Relaxed structures: Ca2Ru3CoB4

In Ca2Ru3CoB4, one B atom in 16 (next to 4 Ru) was replaced by C or N. All runs used one cell of 40 atoms, in which the atoms and the lattice relaxed.

Ca2Ru3CoB4 (P-4m2), relaxed in r2SCAN:
{"group": "P-4m2", "cell": {"a": 3.892, "c": 9.792}, "sites": [["B", "2g", 0, 0.5, 0.5701], ["B", "2g", 0, 0.5, 0.936], ["Ca", "2g", 0, 0.5, 0.2453], ["Co", "1a", 0, 0, 0], ["Ru", "1b", 0.5, 0.5, 0], ["Ru", "1c", 0.5, 0.5, 0.5], ["Ru", "1d", 0, 0, 0.5]]}

Ca2Ru3CoB4 (P-4m2), relaxed in PBEsol:
{"group": "P-4m2", "cell": {"a": 3.86, "c": 9.703}, "sites": [["B", "2g", 0, 0.5, 0.5752], ["B", "2g", 0, 0.5, 0.9323], ["Ca", "2g", 0, 0.5, 0.2452], ["Co", "1a", 0, 0, 0], ["Ru", "1b", 0.5, 0.5, 0], ["Ru", "1c", 0.5, 0.5, 0.5], ["Ru", "1d", 0, 0, 0.5]]}

Ca2Ru3CoB4 (P-4m2), relaxed in r2SCAN+rVV10:
{"group": "P-4m2", "cell": {"a": 3.88, "c": 9.725}, "sites": [["B", "2g", 0, 0.5, 0.5721], ["B", "2g", 0, 0.5, 0.9343], ["Ca", "2g", 0, 0.5, 0.2452], ["Co", "1a", 0, 0, 0], ["Ru", "1b", 0.5, 0.5, 0], ["Ru", "1c", 0.5, 0.5, 0.5], ["Ru", "1d", 0, 0, 0.5]]}

Ca2Ru3CoB4 (P-4m2), relaxed in HSE06:
{"group": "P-4m2", "cell": {"a": 3.905, "c": 9.732}, "sites": [["B", "2g", 0, 0.5, 0.5649], ["B", "2g", 0, 0.5, 0.9425], ["Ca", "2g", 0, 0.5, 0.2455], ["Co", "1a", 0, 0, 0], ["Ru", "1b", 0.5, 0.5, 0], ["Ru", "1c", 0.5, 0.5, 0.5], ["Ru", "1d", 0, 0, 0.5]]}

C substituting for B (next to 4 Ru) in Ca2Ru3CoB4 (P-4m2), 1 in 16, relaxed in r2SCAN:
40
Lattice="0 7.7681 0 -7.7687 0 0 3.8844 3.884 9.7908" pbc="T T T"
Co -3.884 0 0
Ru -5.826 1.942 0.005
Ru -1.943 1.942 0.005
Co -3.884 3.884 0
Co 0 3.884 0.003
Co 0 7.768 0.003
B -5.827 3.885 0.639
B -1.942 3.885 0.639
B -5.827 7.767 0.639
B -1.942 7.767 0.639
Ca -3.884 1.942 2.407
Ca 0 1.942 2.382
Ca -3.884 5.826 2.406
Ca 0 5.826 2.406
B -5.811 3.899 4.198
B -1.957 3.899 4.198
B -5.811 7.753 4.198
B -1.957 7.753 4.198
Ru -1.92 1.942 4.895
Ru 1.92 1.942 4.895
Ru -3.884 3.875 4.909
Ru 0 3.861 4.894
Ru -1.934 5.826 4.91
Ru 1.934 5.826 4.91
Ru -3.884 7.777 4.909
Ru 0 7.791 4.894
C 0 9.71 5.412
B -3.884 5.826 5.611
B 0 5.826 5.607
B -3.884 9.71 5.608
Ca -1.951 3.893 7.402
Ca 1.951 3.893 7.402
Ca -1.951 7.759 7.402
Ca 1.951 7.759 7.402
B -3.884 5.826 9.157
B 0 5.826 9.157
B -3.884 9.71 9.153
B 0 9.71 9.16
Ru -1.943 9.71 9.79
Ru 1.943 9.71 9.79

C substituting for B (next to 4 Ru) in Ca2Ru3CoB4 (P-4m2), 1 in 16, relaxed in PBEsol:
40
Lattice="0 7.7104 0 -7.7116 0 0 3.8558 3.8552 9.6965" pbc="T T T"
Co -3.856 0 0.002
Ru -5.783 1.928 0.004
Ru -1.929 1.928 0.004
Co -3.856 3.855 0.002
Co 0 3.856 0.003
Ru -5.786 5.783 0
Ru -1.926 5.783 0
Co 0 7.71 0.003
B -5.784 3.856 0.667
B -1.927 3.856 0.667
B -5.784 7.71 0.667
B -1.927 7.71 0.667
Ca -3.856 1.928 2.385
Ca 0 1.928 2.363
Ca -3.856 5.783 2.386
Ca 0 5.783 2.385
B -5.769 3.87 4.115
B -1.943 3.87 4.115
B -5.769 7.696 4.115
B -1.943 7.696 4.115
Ru -1.908 1.928 4.848
Ru 1.908 1.928 4.848
Ru 0 3.835 4.848
Ru 0 7.73 4.848
Ru -3.856 3.846 4.861
Ru -1.919 5.783 4.862
Ru 1.919 5.783 4.862
Ru -3.856 7.72 4.861
C 0 9.638 5.382
B -3.856 5.783 5.592
B 0 5.783 5.599
B -3.856 9.638 5.6
Ca -1.937 3.863 7.328
Ca 1.937 3.863 7.328
Ca -1.937 7.702 7.328
Ca 1.937 7.702 7.328
B -3.856 5.783 9.038
B 0 5.783 9.035
B -3.856 9.638 9.028
B 0 9.638 9.053

C substituting for B (next to 4 Ru) in Ca2Ru3CoB4 (P-4m2), 1 in 16, relaxed in r2SCAN+rVV10:
40
Lattice="0 7.7459 0 -7.747 0 0 3.8735 3.873 9.7221" pbc="T T T"
Co -3.873 0 0
Ru -5.81 1.936 0.004
Ru -1.937 1.936 0.004
Co -3.873 3.873 0
Co 0 3.873 0.003
Co 0 7.746 0.003
B -5.81 3.874 0.651
B -1.937 3.874 0.651
B -5.81 7.745 0.651
B -1.937 7.745 0.651
Ca -3.873 1.936 2.389
Ca 0 1.936 2.367
Ca -3.873 5.809 2.389
Ca 0 5.809 2.388
B -5.796 3.887 4.149
B -1.951 3.887 4.149
B -5.796 7.732 4.149
B -1.951 7.732 4.149
Ru -1.915 1.936 4.863
Ru 1.915 1.936 4.863
Ru -3.873 3.864 4.873
Ru 0 3.851 4.861
Ru -1.928 5.809 4.874
Ru 1.928 5.809 4.874
Ru -3.873 7.755 4.873
Ru 0 7.768 4.861
C 0 9.682 5.394
B -3.873 5.809 5.587
B 0 5.809 5.587
B -3.873 9.682 5.588
Ca -1.944 3.88 7.35
Ca 1.944 3.88 7.35
Ca -1.944 7.738 7.35
Ca 1.944 7.738 7.35
B -3.873 5.809 9.076
B 0 5.809 9.076
B -3.873 9.682 9.072
B 0 9.682 9.082
Ru -1.937 9.682 9.721
Ru 1.937 9.682 9.721

C substituting for B (next to 4 Ru) in Ca2Ru3CoB4 (P-4m2), 1 in 16, relaxed in HSE06:
40
Lattice="0 7.795 0 -7.7953 0 0 3.8977 3.8975 9.7289" pbc="T T T"
Co -3.898 0 0.001
Ru -5.846 1.949 0.004
Ru -1.949 1.949 0.004
Co -3.898 3.898 0.001
Co 0 3.898 0.004
Ru -5.846 5.846 0.001
Ru -1.949 5.846 0.001
Co 0 7.795 0.004
B -5.846 3.898 0.571
B -1.949 3.898 0.571
B -5.846 7.794 0.571
B -1.949 7.794 0.571
Ca -3.898 1.949 2.393
Ca 0 1.949 2.36
Ca -3.898 5.846 2.394
Ca 0 5.846 2.393
B -5.829 3.915 4.223
B -1.966 3.915 4.223
B -5.829 7.777 4.223
B -1.966 7.777 4.223
Ru -1.922 1.949 4.858
Ru 1.922 1.949 4.858
Ru -3.898 3.889 4.883
Ru 0 3.87 4.858
Ru -1.94 5.846 4.883
Ru 1.94 5.846 4.883
Ru -3.898 7.803 4.883
Ru 0 7.822 4.858
C 0 9.744 5.311
B -3.898 5.846 5.537
B 0 5.846 5.516
B -3.898 9.744 5.516
Ca -1.958 3.905 7.356
Ca 1.958 3.905 7.356
Ca -1.958 7.787 7.356
Ca 1.958 7.787 7.356
B -3.898 5.846 9.161
B 0 5.846 9.166
B -3.898 9.744 9.162
B 0 9.744 9.167

N substituting for B (next to 4 Ru) in Ca2Ru3CoB4 (P-4m2), 1 in 16, relaxed in r2SCAN:
40
Lattice="0 7.7344 0 -7.7215 0 0 3.8608 3.8672 9.8258" pbc="T T T"
Ru -5.795 5.801 0.002
Ru -1.926 5.801 0.002
B -5.794 3.865 0.644
B -1.927 3.865 0.644
B -5.794 7.737 0.644
B -1.927 7.737 0.644
Ca -3.861 1.934 2.428
Ca 0 1.934 2.378
Ca -3.861 5.801 2.406
Ca 0 5.801 2.429
B -5.796 3.861 4.188
B -1.925 3.861 4.188
B -5.796 7.74 4.188
B -1.925 7.74 4.188
Ru 0 3.81 4.94
Ru -3.861 3.855 4.899
Ru -1.92 5.801 4.886
Ru 1.92 5.801 4.886
Ru -3.861 7.746 4.899
Ru 0 7.792 4.94
Ru -1.871 9.668 4.93
Ru 1.871 9.668 4.93
B -3.861 5.801 5.602
B 0 5.801 5.585
B -3.861 9.668 5.59
N 0 9.668 5.815
Ca -1.921 3.856 7.425
Ca 1.921 3.856 7.425
Ca -1.921 7.746 7.425
Ca 1.921 7.746 7.425
B -3.861 5.801 9.161
B 0 5.801 9.163
B -3.861 9.668 9.16
B 0 9.668 9.188
Co -3.861 3.866 9.817
Co 0 3.869 9.821
Ru -1.929 5.801 9.821
Ru 1.929 5.801 9.821
Co -3.861 7.735 9.817
Co 0 7.733 9.821

N substituting for B (next to 4 Ru) in Ca2Ru3CoB4 (P-4m2), 1 in 16, relaxed in PBEsol:
40
Lattice="0 7.6675 0 -7.6589 0 0 3.8294 3.8338 9.7337" pbc="T T T"
Ru -5.749 5.751 0.003
Ru -1.91 5.751 0.003
B -5.747 3.831 0.68
B -1.912 3.831 0.68
B -5.747 7.67 0.68
B -1.912 7.67 0.68
Ca -3.829 1.917 2.405
Ca 0 1.917 2.359
Ca -3.829 5.751 2.386
Ca 0 5.751 2.407
B -5.746 3.831 4.097
B -1.913 3.831 4.097
B -5.746 7.671 4.097
B -1.913 7.671 4.097
Ru -1.904 5.751 4.846
Ru 1.904 5.751 4.846
Ru -3.829 3.822 4.854
Ru 0 3.776 4.891
Ru -3.829 7.68 4.854
Ru 0 7.725 4.891
Ru -1.857 9.584 4.885
Ru 1.857 9.584 4.885
B -3.829 5.751 5.6
B 0 5.751 5.585
B -3.829 9.584 5.591
N 0 9.584 5.755
Ca -1.91 3.827 7.355
Ca 1.91 3.827 7.355
Ca -1.91 7.675 7.355
Ca 1.91 7.675 7.355
B -3.829 5.751 9.042
B 0 5.751 9.043
B -3.829 9.584 9.036
B 0 9.584 9.07
Co -3.829 3.833 9.727
Co 0 3.835 9.73
Ru -1.913 5.751 9.73
Ru 1.913 5.751 9.73
Co -3.829 7.668 9.727
Co 0 7.666 9.73

N substituting for B (next to 4 Ru) in Ca2Ru3CoB4 (P-4m2), 1 in 16, relaxed in r2SCAN+rVV10:
40
Lattice="0 7.71 0 -7.6953 0 0 3.8477 3.855 9.7588" pbc="T T T"
Ru -5.776 5.783 0.003
Ru -1.919 5.783 0.003
B -5.775 3.852 0.659
B -1.921 3.852 0.659
B -5.775 7.713 0.659
B -1.921 7.713 0.659
Ca -3.848 1.928 2.409
Ca 0 1.928 2.362
Ca -3.848 5.783 2.39
Ca 0 5.783 2.41
B -5.776 3.849 4.138
B -1.919 3.849 4.138
B -5.776 7.716 4.138
B -1.919 7.716 4.138
Ru -3.848 3.843 4.867
Ru 0 3.798 4.907
Ru -1.913 5.783 4.852
Ru 1.913 5.783 4.852
Ru -3.848 7.722 4.867
Ru 0 7.767 4.907
Ru -1.865 9.638 4.896
Ru 1.865 9.638 4.896
B -3.848 5.783 5.585
B 0 5.783 5.569
B -3.848 9.638 5.577
N 0 9.638 5.786
Ca -1.914 3.843 7.374
Ca 1.914 3.843 7.374
Ca -1.914 7.722 7.374
Ca 1.914 7.722 7.374
B -3.848 5.783 9.08
B 0 5.783 9.084
B -3.848 9.638 9.079
B 0 9.638 9.109
Co -3.848 3.854 9.75
Co 0 3.857 9.754
Ru -1.923 5.783 9.754
Ru 1.923 5.783 9.754
Co -3.848 7.711 9.75
Co 0 7.708 9.754

N substituting for B (next to 4 Ru) in Ca2Ru3CoB4 (P-4m2), 1 in 16, relaxed in HSE06:
40
Lattice="0 7.7603 0 -7.7544 0 0 3.8772 3.8801 9.7535" pbc="T T T"
Ru -5.819 5.82 0.007
Ru -1.935 5.82 0.007
B -5.818 3.877 0.573
B -1.936 3.877 0.573
B -5.818 7.764 0.573
B -1.936 7.764 0.573
Ca -3.877 1.94 2.41
Ca 0 1.94 2.358
Ca -3.877 5.82 2.386
Ca 0 5.82 2.414
B -5.823 3.873 4.206
B -1.932 3.873 4.206
B -5.823 7.767 4.206
B -1.932 7.767 4.206
Ru 0 3.817 4.9
Ru -3.877 3.869 4.855
Ru -1.928 5.82 4.852
Ru 1.928 5.82 4.852
Ru -3.877 7.771 4.855
Ru 0 7.824 4.9
Ru -1.875 9.7 4.894
Ru 1.875 9.7 4.894
B -3.877 5.82 5.497
B 0 5.82 5.484
B -3.877 9.7 5.483
N 0 9.7 5.748
Ca -1.929 3.868 7.374
Ca 1.929 3.868 7.374
Ca -1.929 7.773 7.374
Ca 1.929 7.773 7.374
B -3.877 5.82 9.162
B 0 5.82 9.165
B -3.877 9.7 9.17
B 0 9.7 9.188
Co -3.877 3.879 9.745
Ru -1.937 5.82 9.745
Ru 1.937 5.82 9.745
Co -3.877 7.761 9.745
Co 0 3.882 9.751
Co 0 7.758 9.751
